Relaxed surfaces of Y2MnFeO6 (P21/c)

Miller indices refer to the conventional cell with roughly a = 7.5 Å, b = 5.3 Å, c = 5.7 Å, beta = 90.3°. A slab's termination, or an adsorbate's site, needn't be the most stable one. Unless it was free, the lattice is the bulk crystal's, which may come from another functional.

A (211) slab with H2O added as an adsorbate (Fe12H2Mn12O73Y24), relaxed in r2SCAN+U with the first 38 atoms held:
123
Lattice="7.7698 0 0 -1.0536 21.5205 0 0 0 23.0457" pbc="T T F"
O 1.151 10.311 6.539
O 0.616 21.079 6.533
O 5.655 3.009 6.667
O 1.726 4.783 6.717
O 5.881 8.287 6.718
O 5.128 13.765 6.667
O 1.199 15.54 6.715
O 5.353 19.047 6.715
O 3.825 6.441 7.015
O 3.299 17.198 7.013
Y 3.825 4.138 7.378
Y 3.298 14.896 7.376
Y 7.562 4.012 7.486
Mn 1.959 6.456 7.535
Y 7.035 14.77 7.485
Mn 1.432 17.215 7.531
O 4.163 0.598 7.643
Fe 2.114 0.963 7.566
Fe 5.945 1.391 7.615
Mn 5.712 6.668 7.585
O 3.636 11.357 7.648
Fe 1.589 11.72 7.57
Fe 5.419 12.149 7.618
Mn 5.184 17.427 7.581
O 0.21 1.816 7.695
Y 4.067 9.149 7.745
O -0.316 12.573 7.696
Y -0.57 19.806 7.746
Y 3.542 19.911 7.746
Y -0.042 9.044 7.752
O -0.02 6.532 7.945
O -0.546 17.29 7.941
O 2.096 8.211 8.385
O 1.569 18.973 8.376
O 5.534 5.012 8.511
O 5.007 15.771 8.508
O 6.052 10.35 8.567
O 5.526 21.111 8.564
O 2.744 2.698 8.67
O 2.214 13.457 8.68
O 5.078 7.747 9.19
O 4.56 18.504 9.202
O 1.867 0.08 9.298
O 1.335 10.832 9.306
O 1.906 16.2 9.339
O 5.774 2.129 9.414
O 2.445 5.458 9.358
O 5.236 12.882 9.418
O 0.094 3.883 9.691
O -0.443 14.614 9.687
Y 0.11 1.386 9.993
Y -0.419 12.142 9.987
Y 3.824 1.306 10.157
Fe 1.885 9.171 10.232
Y 3.289 12.065 10.164
O -0.553 19.324 10.234
Mn 2.152 3.835 10.276
Mn 6.032 3.838 10.298
O -0.022 8.565 10.259
Fe 5.752 9.216 10.258
O 3.764 9.855 10.299
Mn 1.611 14.585 10.277
Mn 5.496 14.591 10.282
Fe 1.354 19.969 10.264
Fe 5.241 19.976 10.273
O 3.259 20.609 10.307
Y 0.427 6.329 10.423
Y -0.066 17.119 10.385
Y 4.213 6.28 10.592
Y 3.641 17.044 10.556
O 4.197 3.768 10.862
O 3.666 14.548 10.868
O 5.754 16.293 11.125
O 1.851 2.216 11.209
O 6.28 5.521 11.201
O 1.318 12.964 11.217
O 1.884 18.336 11.243
O 2.427 7.593 11.285
O 6.397 10.682 11.335
O 5.906 21.42 11.343
O 1.536 4.964 11.886
O 5.456 8.08 11.905
O 1.013 15.714 11.865
O 6.545 2.619 12.019
O 5.985 13.399 12.048
O 4.946 18.819 11.98
O 1.135 20.972 12.145
O 1.652 10.19 12.221
O 4.316 1.114 12.609
O 3.774 11.874 12.618
Y -0.33 9.234 12.728
Y 3.798 9.381 12.732
Y -0.823 20.018 12.799
Y 3.278 20.137 12.791
O 4.046 5.782 12.854
O 0.15 7.06 12.948
O 3.534 16.605 12.858
Fe 5.573 17.029 12.928
O -0.404 17.808 12.895
Mn 6.36 0.974 12.964
Mn 2.331 1.194 13.017
Fe 2.183 6.662 12.981
Mn 5.824 11.744 12.98
Mn 1.789 11.956 13.039
Fe 1.641 17.461 12.981
Y 4.505 3.615 13.065
Fe 6.08 6.284 13.13
Y 3.955 14.408 13.068
Y 0.461 3.506 13.174
Y -0.075 14.286 13.174
O 0.462 1.195 13.537
O -0.086 11.996 13.551
O 2.561 2.864 13.833
O 5.655 10.093 13.835
O 2.025 13.639 13.84
O 5.133 20.874 13.829
O 6.403 4.584 13.914
O 5.863 15.411 13.881
O 2.065 18.88 14.003
O 2.853 7.977 14.068
H 4.314 7.465 14.625
O 5.319 7.39 14.774
H 5.585 8.316 14.91

A (211) slab with H2O added as an adsorbate (Fe12H2Mn12O73Y24), relaxed in r2SCAN+U with the first 38 atoms held:
123
Lattice="7.7698 0 0 -1.0536 21.5205 0 0 0 23.0457" pbc="T T F"
O 1.151 10.311 6.539
O 0.616 21.079 6.533
O 5.655 3.009 6.667
O 1.726 4.783 6.717
O 5.881 8.287 6.718
O 5.128 13.765 6.667
O 1.199 15.54 6.715
O 5.353 19.047 6.715
O 3.825 6.441 7.015
O 3.299 17.198 7.013
Y 3.825 4.138 7.378
Y 3.298 14.896 7.376
Y 7.562 4.012 7.486
Mn 1.959 6.456 7.535
Y 7.035 14.77 7.485
Mn 1.432 17.215 7.531
O 4.163 0.598 7.643
Fe 2.114 0.963 7.566
Fe 5.945 1.391 7.615
Mn 5.712 6.668 7.585
O 3.636 11.357 7.648
Fe 1.589 11.72 7.57
Fe 5.419 12.149 7.618
Mn 5.184 17.427 7.581
O 0.21 1.816 7.695
Y 4.067 9.149 7.745
O -0.316 12.573 7.696
Y -0.57 19.806 7.746
Y 3.542 19.911 7.746
Y -0.042 9.044 7.752
O -0.02 6.532 7.945
O -0.546 17.29 7.941
O 2.096 8.211 8.385
O 1.569 18.973 8.376
O 5.534 5.012 8.511
O 5.007 15.771 8.508
O 6.052 10.35 8.567
O 5.526 21.111 8.564
O 2.74 2.7 8.681
O 2.218 13.461 8.68
O 5.078 7.748 9.206
O 4.56 18.512 9.206
O 1.869 0.081 9.302
O 2.438 5.451 9.328
O 1.343 10.84 9.305
O 1.909 16.21 9.339
O 5.764 2.116 9.416
O 5.237 12.88 9.42
O 0.082 3.849 9.675
O -0.441 14.624 9.686
Y 0.115 1.395 9.991
Y -0.416 12.138 9.99
Y 3.817 1.305 10.168
O -0.03 8.575 10.246
Y 3.289 12.055 10.169
O -0.549 19.333 10.248
Mn 2.142 3.831 10.263
Mn 6.024 3.844 10.256
Fe 1.884 9.193 10.276
Fe 5.756 9.218 10.277
O 3.779 9.85 10.316
Mn 1.615 14.59 10.272
Mn 5.498 14.592 10.282
Fe 1.358 19.963 10.257
Fe 5.238 19.985 10.277
O 3.255 20.615 10.321
Y 0.476 6.368 10.403
Y -0.066 17.116 10.388
Y 4.147 6.296 10.575
Y 3.643 17.045 10.561
O 4.202 3.797 10.843
O 3.668 14.558 10.867
O 6.285 5.541 11.12
O 5.755 16.3 11.126
O 1.862 2.216 11.225
O 1.318 12.979 11.214
O 1.884 18.348 11.249
O 2.4 7.578 11.288
O 6.422 10.672 11.344
O 5.905 21.438 11.349
O 1.553 4.934 11.808
O 1.017 15.725 11.865
O 6.524 2.649 12.027
O 5.463 8.07 11.979
O 5.994 13.404 12.037
O 4.948 18.835 11.986
O 1.656 10.223 12.164
O 1.136 21.007 12.184
O 4.313 1.137 12.628
O 3.775 11.891 12.617
Y -0.303 9.253 12.787
Y 3.783 9.363 12.805
Y -0.82 20.014 12.792
Y 3.282 20.152 12.803
O 4.077 5.847 12.855
Fe 6.091 6.279 12.918
O 0.11 7.052 12.9
O 3.54 16.612 12.86
Fe 5.575 17.027 12.933
O -0.403 17.813 12.903
Mn 6.374 0.996 12.969
Mn 2.332 1.222 13.043
Y 4.541 3.639 13.022
Mn 5.821 11.743 12.965
Mn 1.795 11.965 13.029
Fe 1.647 17.463 12.985
Fe 2.165 6.65 13.095
Y 3.961 14.403 13.066
Y 0.446 3.576 13.153
Y -0.069 14.283 13.167
O -0.074 11.986 13.542
O 0.471 1.27 13.556
O 5.652 10.121 13.826
O 2.027 13.649 13.839
O 5.153 20.896 13.834
O 2.611 2.914 13.895
O 6.374 4.654 13.876
O 5.868 15.41 13.881
O 2.076 18.883 14.006
O 2.595 8.126 14.053
H 2.268 4.249 14.703
O 1.713 5.103 14.701
H 1.551 5.429 15.589

A (211) slab with H2O added as an adsorbate (Fe12H2Mn12O73Y24), relaxed in r2SCAN+U with the first 38 atoms held:
123
Lattice="7.7698 0 0 -1.0536 21.5205 0 0 0 23.0457" pbc="T T F"
O 1.151 10.311 6.539
O 0.616 21.079 6.533
O 5.655 3.009 6.667
O 1.726 4.783 6.717
O 5.881 8.287 6.718
O 5.128 13.765 6.667
O 1.199 15.54 6.715
O 5.353 19.047 6.715
O 3.825 6.441 7.015
O 3.299 17.198 7.013
Y 3.825 4.138 7.378
Y 3.298 14.896 7.376
Y 7.562 4.012 7.486
Mn 1.959 6.456 7.535
Y 7.035 14.77 7.485
Mn 1.432 17.215 7.531
O 4.163 0.598 7.643
Fe 2.114 0.963 7.566
Fe 5.945 1.391 7.615
Mn 5.712 6.668 7.585
O 3.636 11.357 7.648
Fe 1.589 11.72 7.57
Fe 5.419 12.149 7.618
Mn 5.184 17.427 7.581
O 0.21 1.816 7.695
Y 4.067 9.149 7.745
O -0.316 12.573 7.696
Y -0.57 19.806 7.746
Y 3.542 19.911 7.746
Y -0.042 9.044 7.752
O -0.02 6.532 7.945
O -0.546 17.29 7.941
O 2.096 8.211 8.385
O 1.569 18.973 8.376
O 5.534 5.012 8.511
O 5.007 15.771 8.508
O 6.052 10.35 8.567
O 5.526 21.111 8.564
O 2.74 2.701 8.681
O 2.216 13.461 8.681
O 5.064 7.74 9.217
O 4.57 18.511 9.204
O 1.871 0.075 9.289
O 2.425 5.448 9.319
O 1.34 10.84 9.301
O 1.909 16.209 9.335
O 5.775 2.113 9.446
O 5.236 12.88 9.422
O 0.069 3.844 9.687
O -0.442 14.622 9.685
Y 0.135 1.383 9.975
Y -0.412 12.146 9.987
Y 3.828 1.287 10.16
O -0.041 8.581 10.229
Y 3.283 12.057 10.167
O -0.555 19.338 10.232
Mn 2.133 3.818 10.25
Mn 6.024 3.843 10.296
Fe 1.881 9.184 10.263
Fe 5.759 9.229 10.264
O 3.775 9.851 10.309
Mn 1.614 14.596 10.274
Mn 5.497 14.595 10.281
Fe 1.36 19.959 10.26
Fe 5.248 19.994 10.27
O 3.263 20.602 10.292
Y 0.477 6.369 10.416
Y -0.065 17.123 10.382
Y 4.089 6.299 10.582
Y 3.645 17.046 10.552
O 4.194 3.812 10.869
O 3.667 14.564 10.867
O 5.759 16.304 11.126
O 1.87 2.198 11.211
O 6.268 5.555 11.157
O 1.315 12.988 11.216
O 1.886 18.335 11.235
O 2.368 7.578 11.305
O 6.417 10.683 11.341
O 5.896 21.467 11.341
O 1.576 4.914 11.783
O 1.012 15.73 11.866
O 5.433 8.102 11.967
O 5.989 13.418 12.045
O 4.966 18.848 11.984
O 1.659 10.264 12.134
O 1.141 20.956 12.122
O 6.498 2.787 12.23
O 4.335 1.092 12.564
O 3.773 11.906 12.617
Fe 6.034 6.435 12.836
Y -0.278 9.328 12.799
Y 3.753 9.393 12.795
Y -0.83 20.041 12.791
Y 3.307 20.156 12.787
O 4.11 5.881 12.907
O 0.055 7.114 12.861
O 3.545 16.625 12.854
Fe 5.584 17.042 12.927
O -0.397 17.832 12.903
Mn 6.381 1.039 12.991
Mn 2.358 1.156 12.993
Y 4.468 3.667 13.048
Mn 5.806 11.758 12.964
Mn 1.797 11.989 13.025
Fe 1.647 17.482 12.981
Y 3.96 14.427 13.067
Fe 2.073 6.667 13.219
Y -0.072 14.296 13.167
Y 0.646 3.586 13.27
O 0.497 1.222 13.538
O -0.075 11.974 13.534
O 5.639 10.134 13.821
O 2.023 13.664 13.841
O 5.152 20.919 13.832
O 2.659 2.781 13.851
O 5.871 15.426 13.882
O 2.536 8.213 14.049
O 2.092 18.899 13.998
O 6.382 4.741 14.088
O 1.453 5.313 14.554
H 6.591 5.109 14.954
H 2.033 5.219 15.312

A (211) slab with NH3 added as an adsorbate (Fe12H3Mn12NO72Y24), relaxed in r2SCAN+U with the first 38 atoms held:
124
Lattice="7.7698 0 0 -1.0536 21.5205 0 0 0 23.0457" pbc="T T F"
O 1.151 10.311 6.539
O 0.616 21.079 6.533
O 5.655 3.009 6.667
O 1.726 4.783 6.717
O 5.881 8.287 6.718
O 5.128 13.765 6.667
O 1.199 15.54 6.715
O 5.353 19.047 6.715
O 3.825 6.441 7.015
O 3.299 17.198 7.013
Y 3.825 4.138 7.378
Y 3.298 14.896 7.376
Y 7.562 4.012 7.486
Mn 1.959 6.456 7.535
Y 7.035 14.77 7.485
Mn 1.432 17.215 7.531
O 4.163 0.598 7.643
Fe 2.114 0.963 7.566
Fe 5.945 1.391 7.615
Mn 5.712 6.668 7.585
O 3.636 11.357 7.648
Fe 1.589 11.72 7.57
Fe 5.419 12.149 7.618
Mn 5.184 17.427 7.581
O 0.21 1.816 7.695
Y 4.067 9.149 7.745
O -0.316 12.573 7.696
Y -0.57 19.806 7.746
Y 3.542 19.911 7.746
Y -0.042 9.044 7.752
O -0.02 6.532 7.945
O -0.546 17.29 7.941
O 2.096 8.211 8.385
O 1.569 18.973 8.376
O 5.534 5.012 8.511
O 5.007 15.771 8.508
O 6.052 10.35 8.567
O 5.526 21.111 8.564
O 2.744 2.703 8.686
O 2.217 13.461 8.681
O 5.075 7.744 9.208
O 4.562 18.51 9.205
O 1.871 0.084 9.301
O 2.445 5.454 9.33
O 1.342 10.84 9.305
O 1.908 16.208 9.338
O 5.762 2.119 9.419
O 5.237 12.881 9.42
O 0.081 3.855 9.68
O -0.441 14.622 9.686
Y 0.112 1.39 9.988
Y -0.416 12.139 9.988
Y 3.818 1.303 10.17
O -0.031 8.578 10.245
Y 3.289 12.057 10.168
O -0.55 19.332 10.241
Mn 2.146 3.835 10.261
Mn 6.024 3.843 10.27
Fe 1.885 9.193 10.273
Fe 5.753 9.217 10.274
O 3.777 9.85 10.312
Mn 1.614 14.59 10.272
Mn 5.498 14.593 10.281
Fe 1.358 19.967 10.262
Fe 5.242 19.982 10.276
O 3.259 20.615 10.314
Y 0.475 6.371 10.397
Y -0.065 17.118 10.384
Y 4.151 6.298 10.592
Y 3.643 17.044 10.557
O 4.203 3.798 10.873
O 3.667 14.559 10.867
O 6.288 5.54 11.132
O 5.756 16.3 11.125
O 1.846 2.223 11.223
O 1.317 12.979 11.215
O 1.887 18.344 11.246
O 2.4 7.579 11.292
O 6.41 10.678 11.34
O 5.907 21.434 11.347
O 1.563 4.954 11.818
O 1.016 15.726 11.866
O 6.531 2.647 12.038
O 5.457 8.067 11.975
O 5.991 13.409 12.04
O 4.952 18.832 11.984
O 1.656 10.227 12.161
O 1.141 20.99 12.157
O 4.319 1.127 12.62
O 3.775 11.895 12.617
Y -0.311 9.272 12.778
Y 3.786 9.37 12.799
Y -0.818 20.018 12.793
Y 3.285 20.146 12.796
O 4.093 5.84 12.895
Fe 6.106 6.274 12.927
O 0.102 7.079 12.903
O 3.539 16.614 12.859
Fe 5.576 17.03 12.929
O -0.402 17.815 12.901
Mn 6.373 0.99 12.971
Mn 2.341 1.207 13.033
Mn 5.816 11.75 12.967
Mn 1.795 11.968 13.027
Fe 1.645 17.466 12.982
Y 0.495 3.536 13.124
Y 4.53 3.639 13.057
Fe 2.153 6.655 13.097
Y 3.958 14.409 13.065
Y -0.07 14.286 13.166
O 0.474 1.238 13.549
O -0.077 11.984 13.539
O 5.65 10.127 13.828
O 2.025 13.649 13.84
O 5.148 20.889 13.834
O 2.588 2.889 13.857
O 6.446 4.658 13.901
O 5.867 15.413 13.881
O 2.072 18.887 14.004
O 2.617 8.137 14.058
N 1.654 5.582 15.004
H 0.666 5.575 15.248
H 2.085 4.708 15.297
H 2.083 6.348 15.521

A (211) slab with NH3 added as an adsorbate (Fe12H3Mn12NO72Y24), relaxed in r2SCAN+U with the first 38 atoms held:
124
Lattice="7.7698 0 0 -1.0536 21.5205 0 0 0 23.0457" pbc="T T F"
O 1.151 10.311 6.539
O 0.616 21.079 6.533
O 5.655 3.009 6.667
O 1.726 4.783 6.717
O 5.881 8.287 6.718
O 5.128 13.765 6.667
O 1.199 15.54 6.715
O 5.353 19.047 6.715
O 3.825 6.441 7.015
O 3.299 17.198 7.013
Y 3.825 4.138 7.378
Y 3.298 14.896 7.376
Y 7.562 4.012 7.486
Mn 1.959 6.456 7.535
Y 7.035 14.77 7.485
Mn 1.432 17.215 7.531
O 4.163 0.598 7.643
Fe 2.114 0.963 7.566
Fe 5.945 1.391 7.615
Mn 5.712 6.668 7.585
O 3.636 11.357 7.648
Fe 1.589 11.72 7.57
Fe 5.419 12.149 7.618
Mn 5.184 17.427 7.581
O 0.21 1.816 7.695
Y 4.067 9.149 7.745
O -0.316 12.573 7.696
Y -0.57 19.806 7.746
Y 3.542 19.911 7.746
Y -0.042 9.044 7.752
O -0.02 6.532 7.945
O -0.546 17.29 7.941
O 2.096 8.211 8.385
O 1.569 18.973 8.376
O 5.534 5.012 8.511
O 5.007 15.771 8.508
O 6.052 10.35 8.567
O 5.526 21.111 8.564
O 2.744 2.702 8.68
O 2.218 13.463 8.684
O 5.085 7.746 9.207
O 4.556 18.505 9.206
O 1.871 0.084 9.301
O 2.435 5.449 9.341
O 1.337 10.844 9.303
O 1.92 16.207 9.337
O 5.765 2.125 9.418
O 5.24 12.881 9.419
O 0.087 3.865 9.688
O -0.438 14.623 9.685
Y 0.11 1.382 9.988
Y -0.42 12.144 9.989
Y 3.819 1.302 10.166
O -0.033 8.57 10.232
Y 3.295 12.066 10.17
O -0.548 19.335 10.234
Mn 2.141 3.832 10.275
Mn 6.026 3.838 10.283
Fe 1.875 9.21 10.266
Fe 5.765 9.221 10.274
O 3.779 9.848 10.305
Mn 1.625 14.593 10.275
Mn 5.499 14.594 10.284
Fe 1.361 19.964 10.261
Fe 5.239 19.974 10.275
O 3.259 20.617 10.307
Y 0.462 6.364 10.385
Y -0.056 17.124 10.387
Y 4.166 6.285 10.563
Y 3.652 17.031 10.573
O 4.195 3.801 10.868
O 3.68 14.543 10.886
O 6.283 5.546 11.127
O 5.769 16.303 11.12
O 1.845 2.221 11.215
O 1.301 12.986 11.221
O 2.413 7.586 11.252
O 1.905 18.348 11.251
O 5.896 21.435 11.342
O 6.415 10.673 11.354
O 1.541 4.972 11.871
O 1.036 15.734 11.86
O 6.526 2.651 12.037
O 5.479 8.084 11.995
O 6.01 13.407 12.035
O 4.953 18.834 11.982
O 1.636 10.209 12.146
O 1.138 20.986 12.156
O 4.309 1.135 12.614
O 3.746 11.866 12.556
Y -0.322 9.278 12.811
Y 3.792 9.39 12.776
Y -0.825 20.031 12.792
Y 3.279 20.142 12.793
O 4.068 5.857 12.864
Fe 6.105 6.275 12.933
O 0.12 7.073 12.914
O 3.566 16.594 12.881
Fe 5.595 17.037 12.924
O -0.384 17.836 12.88
Mn 6.353 0.993 12.966
Mn 2.329 1.209 13.025
Fe 2.164 6.715 12.99
Mn 5.815 11.767 12.97
Mn 1.795 11.958 13.01
Fe 1.662 17.461 12.985
Y 4.491 3.654 13.067
Y -0.037 14.284 13.143
Y 4.023 14.37 13.124
Y 0.463 3.527 13.168
O 0.459 1.224 13.538
O -0.061 11.968 13.556
O 2.559 2.889 13.838
O 5.131 20.894 13.831
O 6.401 4.656 13.882
O 5.623 10.159 13.868
O 2.04 13.628 13.855
O 5.947 15.447 13.88
O 2.604 8.133 14.013
O 2.093 18.874 14.015
N 4.743 12.931 15.265
H 5.062 11.967 15.367
H 3.78 12.939 15.596
H 5.293 13.498 15.902

A (211) slab with NH3 added as an adsorbate (Fe12H3Mn12NO72Y24), relaxed in r2SCAN+U with the first 38 atoms held:
124
Lattice="7.7698 0 0 -1.0536 21.5205 0 0 0 23.0457" pbc="T T F"
O 1.151 10.311 6.539
O 0.616 21.079 6.533
O 5.655 3.009 6.667
O 1.726 4.783 6.717
O 5.881 8.287 6.718
O 5.128 13.765 6.667
O 1.199 15.54 6.715
O 5.353 19.047 6.715
O 3.825 6.441 7.015
O 3.299 17.198 7.013
Y 3.825 4.138 7.378
Y 3.298 14.896 7.376
Y 7.562 4.012 7.486
Mn 1.959 6.456 7.535
Y 7.035 14.77 7.485
Mn 1.432 17.215 7.531
O 4.163 0.598 7.643
Fe 2.114 0.963 7.566
Fe 5.945 1.391 7.615
Mn 5.712 6.668 7.585
O 3.636 11.357 7.648
Fe 1.589 11.72 7.57
Fe 5.419 12.149 7.618
Mn 5.184 17.427 7.581
O 0.21 1.816 7.695
Y 4.067 9.149 7.745
O -0.316 12.573 7.696
Y -0.57 19.806 7.746
Y 3.542 19.911 7.746
Y -0.042 9.044 7.752
O -0.02 6.532 7.945
O -0.546 17.29 7.941
O 2.096 8.211 8.385
O 1.569 18.973 8.376
O 5.534 5.012 8.511
O 5.007 15.771 8.508
O 6.052 10.35 8.567
O 5.526 21.111 8.564
O 2.743 2.698 8.672
O 2.215 13.458 8.679
O 5.079 7.747 9.197
O 4.561 18.505 9.202
O 1.867 0.079 9.298
O 1.336 10.834 9.305
O 1.907 16.203 9.338
O 5.772 2.125 9.414
O 2.447 5.455 9.352
O 5.236 12.881 9.418
O 0.092 3.876 9.688
O -0.443 14.617 9.686
Y 0.11 1.385 9.991
Y -0.419 12.14 9.988
Y 3.823 1.304 10.158
Fe 1.885 9.178 10.239
Y 3.288 12.064 10.164
O -0.553 19.325 10.236
Mn 2.151 3.834 10.272
Mn 6.032 3.837 10.291
O -0.024 8.566 10.259
Fe 5.75 9.216 10.264
O 3.77 9.856 10.301
Mn 1.612 14.587 10.275
Mn 5.496 14.591 10.281
Fe 1.355 19.968 10.264
Fe 5.24 19.976 10.273
O 3.259 20.609 10.308
Y 0.434 6.333 10.424
Y -0.066 17.118 10.384
Y 4.207 6.277 10.59
Y 3.642 17.043 10.557
O 4.199 3.771 10.86
O 3.666 14.55 10.866
O 5.755 16.294 11.126
O 1.849 2.214 11.211
O 6.28 5.517 11.193
O 1.317 12.969 11.216
O 1.884 18.338 11.245
O 2.437 7.594 11.273
O 6.402 10.679 11.337
O 5.905 21.422 11.344
O 1.547 4.955 11.87
O 5.46 8.075 11.934
O 1.014 15.718 11.864
O 6.54 2.621 12.02
O 5.988 13.401 12.042
O 4.947 18.82 11.981
O 1.135 20.973 12.148
O 1.648 10.202 12.197
O 4.314 1.116 12.611
O 3.773 11.88 12.617
Y -0.326 9.235 12.735
Y 3.791 9.384 12.751
Y -0.823 20.016 12.796
Y 3.278 20.137 12.792
O 4.045 5.791 12.865
O 0.164 7.048 12.905
O 3.535 16.606 12.858
Fe 5.573 17.028 12.929
O -0.405 17.809 12.899
Mn 6.361 0.976 12.965
Mn 2.332 1.196 13.019
Fe 2.192 6.679 12.98
Mn 5.823 11.746 12.975
Mn 1.788 11.96 13.033
Fe 1.641 17.461 12.981
Y 4.506 3.62 13.056
Fe 6.097 6.289 13.102
Y 3.955 14.407 13.066
Y 0.465 3.508 13.16
Y -0.074 14.288 13.169
O 0.464 1.203 13.539
O -0.084 11.996 13.55
O 2.564 2.87 13.836
O 5.655 10.107 13.834
O 2.024 13.642 13.84
O 5.134 20.875 13.83
O 6.408 4.586 13.927
O 5.863 15.409 13.882
O 2.067 18.879 14.005
O 2.762 8.034 14.056
H 4.455 7.356 14.849
N 5.482 7.313 14.931
H 5.771 8.269 15.132
H 5.73 6.722 15.716

A (211) slab with NH3 added as an adsorbate (Fe12H3Mn12NO72Y24), relaxed in r2SCAN+U with the first 38 atoms held:
124
Lattice="7.7698 0 0 -1.0536 21.5205 0 0 0 23.0457" pbc="T T F"
O 1.151 10.311 6.539
O 0.616 21.079 6.533
O 5.655 3.009 6.667
O 1.726 4.783 6.717
O 5.881 8.287 6.718
O 5.128 13.765 6.667
O 1.199 15.54 6.715
O 5.353 19.047 6.715
O 3.825 6.441 7.015
O 3.299 17.198 7.013
Y 3.825 4.138 7.378
Y 3.298 14.896 7.376
Y 7.562 4.012 7.486
Mn 1.959 6.456 7.535
Y 7.035 14.77 7.485
Mn 1.432 17.215 7.531
O 4.163 0.598 7.643
Fe 2.114 0.963 7.566
Fe 5.945 1.391 7.615
Mn 5.712 6.668 7.585
O 3.636 11.357 7.648
Fe 1.589 11.72 7.57
Fe 5.419 12.149 7.618
Mn 5.184 17.427 7.581
O 0.21 1.816 7.695
Y 4.067 9.149 7.745
O -0.316 12.573 7.696
Y -0.57 19.806 7.746
Y 3.542 19.911 7.746
Y -0.042 9.044 7.752
O -0.02 6.532 7.945
O -0.546 17.29 7.941
O 2.096 8.211 8.385
O 1.569 18.973 8.376
O 5.534 5.012 8.511
O 5.007 15.771 8.508
O 6.052 10.35 8.567
O 5.526 21.111 8.564
O 2.752 2.696 8.674
O 2.205 13.46 8.668
O 5.081 7.754 9.201
O 4.558 18.505 9.202
O 1.867 0.076 9.296
O 2.467 5.455 9.35
O 1.332 10.836 9.318
O 1.894 16.201 9.338
O 5.771 2.123 9.416
O 5.231 12.882 9.413
O 0.095 3.88 9.689
O -0.451 14.625 9.684
Y 0.11 1.378 9.991
Y -0.442 12.124 10.002
Y 3.279 12.071 10.147
Y 3.827 1.295 10.164
O -0.023 8.541 10.159
Fe 1.844 9.176 10.248
O -0.556 19.323 10.238
Mn 2.17 3.823 10.252
Mn 6.035 3.832 10.296
Fe 5.815 9.2 10.279
O 3.744 9.864 10.33
Mn 1.593 14.581 10.27
Mn 5.487 14.597 10.274
Fe 1.352 19.964 10.262
Fe 5.239 19.971 10.277
O 3.257 20.605 10.312
Y 0.408 6.319 10.403
Y -0.077 17.111 10.382
Y 4.247 6.279 10.582
Y 3.628 17.044 10.552
O 4.209 3.778 10.877
O 3.649 14.561 10.85
O 5.741 16.3 11.122
O 1.854 2.208 11.202
O 6.28 5.506 11.202
O 1.293 12.96 11.21
O 1.872 18.335 11.244
O 2.506 7.613 11.292
O 5.907 21.417 11.347
O 6.415 10.647 11.381
O 1.602 4.925 11.846
O 5.469 8.086 11.944
O 1.002 15.712 11.867
O 6.542 2.614 12.021
O 5.982 13.416 12.004
O 4.94 18.82 11.983
O 1.137 20.977 12.148
O 1.591 10.129 12.314
O 3.721 11.9 12.543
O 4.32 1.112 12.616
O 0.277 6.997 12.724
Y 3.773 9.43 12.669
Y -0.819 20.007 12.798
Y 3.275 20.134 12.797
O 4.048 5.831 12.926
Fe 2.177 6.578 12.863
Mn 5.764 11.777 12.939
O 3.514 16.61 12.854
Fe 5.556 17.022 12.927
O -0.418 17.799 12.906
Mn 6.365 0.969 12.968
Mn 2.341 1.199 13.018
Y 7.315 9.183 12.994
Mn 1.73 11.937 13.033
Fe 1.626 17.459 12.98
Y 4.529 3.635 13.066
Y 3.908 14.409 13.05
Y 0.469 3.495 13.15
Fe 6.126 6.329 13.176
Y -0.101 14.285 13.171
O 0.47 1.211 13.541
O -0.139 11.997 13.568
O 2.577 2.878 13.828
O 5.468 10.21 13.838
O 1.991 13.628 13.833
O 5.14 20.869 13.833
O 6.439 4.589 13.921
O 5.826 15.397 13.874
O 2.047 18.884 14.001
O 2.685 8.02 14.143
N 6.406 7.678 14.68
H 3.208 7.68 14.875
H 5.638 8.094 15.193
H 6.98 7.198 15.367
